Relaxed structures from a DFT study of atomic Ru adsorbed on Ru(0001) precovered with 9.8 CO per nm²

They can include metastable forms and reference structures, such as a clean host or a free molecule. Learned potentials proposed many of the starting structures, and made any amorphous part.

A slab (C10O10Ru65), relaxed in rev-vdW-DF2 with the first 32 atoms held:
85
Lattice="10.8425 0 0 -5.4212 9.3898 0 0 0 22.5" pbc="T T F"
Ru 0 1.565 6
Ru 2.711 1.565 6
Ru 5.421 1.565 6
Ru 8.132 1.565 6
Ru -1.355 3.912 6
Ru 1.355 3.912 6
Ru 4.066 3.912 6
Ru 6.777 3.912 6
Ru -2.711 6.26 6
Ru 0 6.26 6
Ru 2.711 6.26 6
Ru 5.421 6.26 6
Ru -4.066 8.607 6
Ru -1.355 8.607 6
Ru 1.355 8.607 6
Ru 4.066 8.607 6
Ru 1.355 0.783 8.138
Ru 4.066 0.783 8.138
Ru 6.777 0.783 8.138
Ru 9.487 0.783 8.138
Ru 0 3.13 8.138
Ru 2.711 3.13 8.138
Ru 5.421 3.13 8.138
Ru 8.132 3.13 8.138
Ru -1.355 5.477 8.138
Ru 1.355 5.477 8.138
Ru 4.066 5.477 8.138
Ru 6.777 5.477 8.138
Ru -2.711 7.825 8.138
Ru 0 7.825 8.138
Ru 2.711 7.825 8.138
Ru 5.421 7.825 8.138
Ru 5.434 1.547 10.246
Ru 8.13 1.548 10.245
Ru -1.347 3.899 10.225
Ru 4.068 3.901 10.223
Ru 6.781 3.923 10.209
Ru -1.353 8.593 10.245
Ru 1.362 8.614 10.243
Ru 4.076 8.592 10.245
Ru 0.018 1.577 10.26
Ru 2.697 1.578 10.257
Ru 1.361 3.897 10.268
Ru -2.719 6.25 10.289
Ru 0.001 6.262 10.254
Ru 2.717 6.257 10.251
Ru 5.439 6.253 10.285
Ru -4.06 8.607 10.295
Ru 5.48 3.13 12.301
Ru 8.074 3.129 12.301
Ru 1.357 5.484 12.283
Ru 1.356 0.821 12.37
Ru 4.075 0.787 12.364
Ru 6.778 0.792 12.35
Ru 9.479 0.785 12.368
Ru -1.333 5.519 12.439
Ru 4.05 5.516 12.44
Ru -2.69 7.841 12.409
Ru -0.014 7.811 12.423
Ru 2.727 7.809 12.429
Ru 5.414 7.842 12.4
Ru 0.01 3.132 12.519
Ru 2.702 3.137 12.526
Ru 6.776 5.48 12.529
C -1.481 3.879 13.742
C 4.198 3.868 13.748
C -4.048 8.659 13.815
C 1.364 8.5 13.853
C -1.139 6.812 13.999
C 3.761 6.78 14.012
C 1.362 2.905 14.088
C 4.088 0.809 14.278
C 9.467 0.805 14.282
Ru 6.78 3.691 14.517
C 6.755 5.689 14.525
O -2.007 3.785 14.886
O 4.72 3.774 14.891
O 1.351 8.747 15.013
O -4.069 8.841 14.988
O -1.166 6.925 15.169
O 3.795 6.878 15.182
O 1.353 2.849 15.261
O 4.101 0.819 15.427
O 9.454 0.817 15.431
O 6.739 6.273 15.547

A slab (C10O10Ru65), relaxed in rev-vdW-DF2 with the first 32 atoms held:
85
Lattice="10.8425 0 0 -5.4212 9.3898 0 0 0 22.5" pbc="T T F"
Ru 0 1.565 6
Ru 2.711 1.565 6
Ru 5.421 1.565 6
Ru 8.132 1.565 6
Ru -1.355 3.912 6
Ru 1.355 3.912 6
Ru 4.066 3.912 6
Ru 6.777 3.912 6
Ru -2.711 6.26 6
Ru 0 6.26 6
Ru 2.711 6.26 6
Ru 5.421 6.26 6
Ru -4.066 8.607 6
Ru -1.355 8.607 6
Ru 1.355 8.607 6
Ru 4.066 8.607 6
Ru 1.355 0.783 8.138
Ru 4.066 0.783 8.138
Ru 6.777 0.783 8.138
Ru 9.487 0.783 8.138
Ru 0 3.13 8.138
Ru 2.711 3.13 8.138
Ru 5.421 3.13 8.138
Ru 8.132 3.13 8.138
Ru -1.355 5.477 8.138
Ru 1.355 5.477 8.138
Ru 4.066 5.477 8.138
Ru 6.777 5.477 8.138
Ru -2.711 7.825 8.138
Ru 0 7.825 8.138
Ru 2.711 7.825 8.138
Ru 5.421 7.825 8.138
Ru 2.706 1.592 10.248
Ru 5.425 1.558 10.24
Ru -1.345 3.906 10.23
Ru 4.062 3.906 10.231
Ru 6.779 3.925 10.203
Ru 2.73 6.27 10.244
Ru 1.353 8.596 10.226
Ru 0.011 1.576 10.286
Ru 8.147 1.553 10.251
Ru 1.37 3.905 10.255
Ru 5.435 6.25 10.273
Ru -2.724 6.257 10.302
Ru -0.009 6.266 10.257
Ru -4.058 8.613 10.252
Ru -1.347 8.595 10.26
Ru 4.069 8.607 10.28
Ru 9.469 0.798 12.32
Ru 5.475 3.144 12.313
Ru 8.072 3.139 12.316
Ru -0.005 7.844 12.347
Ru 2.697 7.836 12.33
Ru 1.33 0.797 12.405
Ru 4.048 0.774 12.377
Ru 6.789 0.766 12.42
Ru -1.353 5.523 12.419
Ru 1.361 5.532 12.375
Ru 4.059 5.529 12.419
Ru -2.681 7.84 12.366
Ru -0.002 3.134 12.5
Ru 2.691 3.132 12.504
Ru 6.777 5.51 12.507
Ru 5.378 7.863 12.456
C -1.465 3.837 13.743
C 4.185 3.892 13.734
C -1.349 6.896 13.896
C 4.132 6.926 13.924
C 1.341 2.708 14.038
C -5.018 9.185 13.969
C 6.877 1.159 14.237
C 3.832 0.756 14.274
C 1.346 5.638 14.287
C 6.791 5.749 14.521
Ru 6.787 3.769 14.555
O -1.973 3.804 14.894
O 4.693 3.815 14.883
O -1.266 7.14 15.048
O 3.901 7.072 15.072
O -5.131 9.321 15.13
O 1.341 2.623 15.211
O 6.896 1.582 15.343
O 3.727 0.747 15.421
O 1.33 5.684 15.435
O 6.811 6.49 15.439

A slab (C10O10Ru65), relaxed in rev-vdW-DF2 with the first 32 atoms held:
85
Lattice="10.8425 0 0 -5.4212 9.3898 0 0 0 22.5" pbc="T T F"
Ru 0 1.565 6
Ru 2.711 1.565 6
Ru 5.421 1.565 6
Ru 8.132 1.565 6
Ru -1.355 3.912 6
Ru 1.355 3.912 6
Ru 4.066 3.912 6
Ru 6.777 3.912 6
Ru -2.711 6.26 6
Ru 0 6.26 6
Ru 2.711 6.26 6
Ru 5.421 6.26 6
Ru -4.066 8.607 6
Ru -1.355 8.607 6
Ru 1.355 8.607 6
Ru 4.066 8.607 6
Ru 1.355 0.783 8.138
Ru 4.066 0.783 8.138
Ru 6.777 0.783 8.138
Ru 9.487 0.783 8.138
Ru 0 3.13 8.138
Ru 2.711 3.13 8.138
Ru 5.421 3.13 8.138
Ru 8.132 3.13 8.138
Ru -1.355 5.477 8.138
Ru 1.355 5.477 8.138
Ru 4.066 5.477 8.138
Ru 6.777 5.477 8.138
Ru -2.711 7.825 8.138
Ru 0 7.825 8.138
Ru 2.711 7.825 8.138
Ru 5.421 7.825 8.138
Ru 5.431 1.544 10.241
Ru 8.129 1.546 10.24
Ru -1.336 3.901 10.227
Ru 4.056 3.902 10.226
Ru -0.003 6.265 10.228
Ru 2.722 6.264 10.226
Ru -4.06 8.615 10.248
Ru -1.352 8.593 10.243
Ru 4.072 8.594 10.242
Ru 0.025 1.573 10.278
Ru 2.691 1.573 10.279
Ru 1.361 3.891 10.267
Ru 6.784 3.937 10.251
Ru -2.71 6.255 10.272
Ru 5.432 6.254 10.274
Ru 1.364 8.605 10.275
Ru 5.469 3.107 12.302
Ru 8.085 3.104 12.305
Ru 1.357 5.499 12.342
Ru 1.354 0.807 12.412
Ru 4.078 0.776 12.367
Ru 6.776 0.797 12.361
Ru 9.475 0.78 12.367
Ru -1.339 5.525 12.412
Ru 4.053 5.524 12.413
Ru -2.693 7.805 12.436
Ru -0.001 7.821 12.389
Ru 2.717 7.819 12.395
Ru 5.408 7.806 12.431
Ru 0.001 3.116 12.512
Ru 2.712 3.121 12.515
Ru 6.777 5.436 12.46
C -1.493 3.93 13.727
C 4.216 3.928 13.729
C 1.37 8.549 13.823
C -4.057 8.472 13.889
C 1.357 2.524 14.017
C -1.624 6.862 13.981
C 4.302 6.889 13.973
C 4.079 0.804 14.283
C 9.476 0.807 14.284
C 1.354 5.508 14.266
Ru 6.78 3.895 14.424
O -2.058 3.929 14.863
O 4.778 3.934 14.866
O 1.353 8.691 15.002
O 4.213 6.936 15.146
O -4.069 8.611 15.064
O 1.358 2.411 15.191
O -1.53 6.912 15.153
O 4.082 0.823 15.432
O 9.474 0.826 15.432
O 1.353 5.522 15.414

A slab (C10O10Ru65), relaxed in rev-vdW-DF2 with the first 32 atoms held:
85
Lattice="10.8425 0 0 -5.4212 9.3898 0 0 0 22.5" pbc="T T F"
Ru 0 1.565 6
Ru 2.711 1.565 6
Ru 5.421 1.565 6
Ru 8.132 1.565 6
Ru -1.355 3.912 6
Ru 1.355 3.912 6
Ru 4.066 3.912 6
Ru 6.777 3.912 6
Ru -2.711 6.26 6
Ru 0 6.26 6
Ru 2.711 6.26 6
Ru 5.421 6.26 6
Ru -4.066 8.607 6
Ru -1.355 8.607 6
Ru 1.355 8.607 6
Ru 4.066 8.607 6
Ru 1.355 0.783 8.138
Ru 4.066 0.783 8.138
Ru 6.777 0.783 8.138
Ru 9.487 0.783 8.138
Ru 0 3.13 8.138
Ru 2.711 3.13 8.138
Ru 5.421 3.13 8.138
Ru 8.132 3.13 8.138
Ru -1.355 5.477 8.138
Ru 1.355 5.477 8.138
Ru 4.066 5.477 8.138
Ru 6.777 5.477 8.138
Ru -2.711 7.825 8.138
Ru 0 7.825 8.138
Ru 2.711 7.825 8.138
Ru 5.421 7.825 8.138
Ru -1.343 3.9 10.239
Ru 4.062 3.901 10.237
Ru 6.781 3.927 10.204
Ru -1.359 8.596 10.246
Ru 1.361 8.624 10.232
Ru 4.08 8.597 10.247
Ru 5.426 1.548 10.255
Ru 8.139 1.549 10.255
Ru 0.009 1.587 10.261
Ru 2.705 1.586 10.26
Ru 1.361 3.883 10.289
Ru -2.71 6.264 10.287
Ru 0.007 6.261 10.251
Ru 2.712 6.257 10.251
Ru 5.433 6.263 10.286
Ru -4.059 8.6 10.266
Ru 6.777 0.796 12.349
Ru 5.488 3.154 12.321
Ru 8.064 3.151 12.324
Ru 1.356 5.503 12.319
Ru -2.691 7.849 12.34
Ru 5.411 7.849 12.332
Ru 1.352 0.78 12.406
Ru 4.078 0.796 12.389
Ru 9.474 0.795 12.394
Ru -1.346 5.541 12.414
Ru 4.06 5.539 12.415
Ru -0.012 7.822 12.42
Ru 2.723 7.824 12.425
Ru -0.02 3.147 12.537
Ru 2.729 3.149 12.538
Ru 6.776 5.528 12.463
C -1.519 3.947 13.741
C 4.23 3.935 13.741
C 1.36 3.814 13.927
C 1.355 8.45 13.866
C -1.094 6.84 13.973
C 3.732 6.798 13.989
C 1.344 0.583 14.305
C 4.249 0.869 14.286
C 9.283 0.871 14.288
C 6.754 5.885 14.433
Ru 6.777 3.887 14.539
O -2.013 3.918 14.902
O 4.721 3.905 14.903
O 1.353 4.221 15.042
O 1.347 8.673 15.029
O -1.181 6.962 15.139
O 3.802 6.905 15.157
O 6.736 6.666 15.319
O 4.369 0.919 15.43
O 9.153 0.925 15.432
O 1.34 0.49 15.453

A slab (C10O10Ru65), relaxed in rev-vdW-DF2 with the first 32 atoms held:
85
Lattice="10.8425 0 0 -5.4212 9.3898 0 0 0 22.5" pbc="T T F"
Ru 0 1.565 6
Ru 2.711 1.565 6
Ru 5.421 1.565 6
Ru 8.132 1.565 6
Ru -1.355 3.912 6
Ru 1.355 3.912 6
Ru 4.066 3.912 6
Ru 6.777 3.912 6
Ru -2.711 6.26 6
Ru 0 6.26 6
Ru 2.711 6.26 6
Ru 5.421 6.26 6
Ru -4.066 8.607 6
Ru -1.355 8.607 6
Ru 1.355 8.607 6
Ru 4.066 8.607 6
Ru 1.355 0.783 8.138
Ru 4.066 0.783 8.138
Ru 6.777 0.783 8.138
Ru 9.487 0.783 8.138
Ru 0 3.13 8.138
Ru 2.711 3.13 8.138
Ru 5.421 3.13 8.138
Ru 8.132 3.13 8.138
Ru -1.355 5.477 8.138
Ru 1.355 5.477 8.138
Ru 4.066 5.477 8.138
Ru 6.777 5.477 8.138
Ru -2.711 7.825 8.138
Ru 0 7.825 8.138
Ru 2.711 7.825 8.138
Ru 5.421 7.825 8.138
Ru 2.703 1.568 10.241
Ru 5.414 1.575 10.241
Ru -1.35 3.923 10.227
Ru 1.364 3.902 10.227
Ru 6.764 3.913 10.24
Ru 2.724 6.257 10.227
Ru 5.414 6.265 10.241
Ru -4.05 8.598 10.245
Ru 1.349 8.597 10.227
Ru 8.162 1.548 10.254
Ru -0.003 1.56 10.275
Ru 4.073 3.908 10.275
Ru -2.688 6.271 10.28
Ru -0.016 6.269 10.265
Ru -1.353 8.582 10.28
Ru 4.068 8.612 10.275
Ru 6.782 0.833 12.307
Ru 8.09 3.1 12.307
Ru 1.37 5.468 12.339
Ru 1.348 0.802 12.428
Ru 4.072 0.796 12.363
Ru 0.053 3.119 12.415
Ru 2.707 3.127 12.39
Ru 5.437 3.121 12.366
Ru 4.067 5.482 12.391
Ru 6.768 5.465 12.363
Ru -2.681 7.807 12.422
Ru 2.747 7.784 12.415
Ru 5.401 7.821 12.427
Ru 9.454 0.801 12.466
Ru -1.36 5.481 12.509
Ru -0.006 7.827 12.51
C -1.405 3.775 13.726
C 1.448 8.719 13.726
C 4.021 3.939 13.82
C -4.154 8.656 13.884
C 1.079 2.205 13.976
C -1.251 6.986 14.008
C 4.045 7.345 13.975
C 4.095 0.79 14.28
C 6.786 5.448 14.28
C 1.366 5.468 14.263
Ru 8.107 1.579 14.427
O -1.691 3.29 14.863
O 1.726 9.208 14.863
O 4.131 3.874 15.001
O 1.174 2.258 15.148
O 4.051 7.237 15.148
O -4.066 8.605 15.063
O -1.323 7.024 15.185
O 4.114 0.785 15.429
O 6.8 5.434 15.429
O 1.371 5.463 15.411
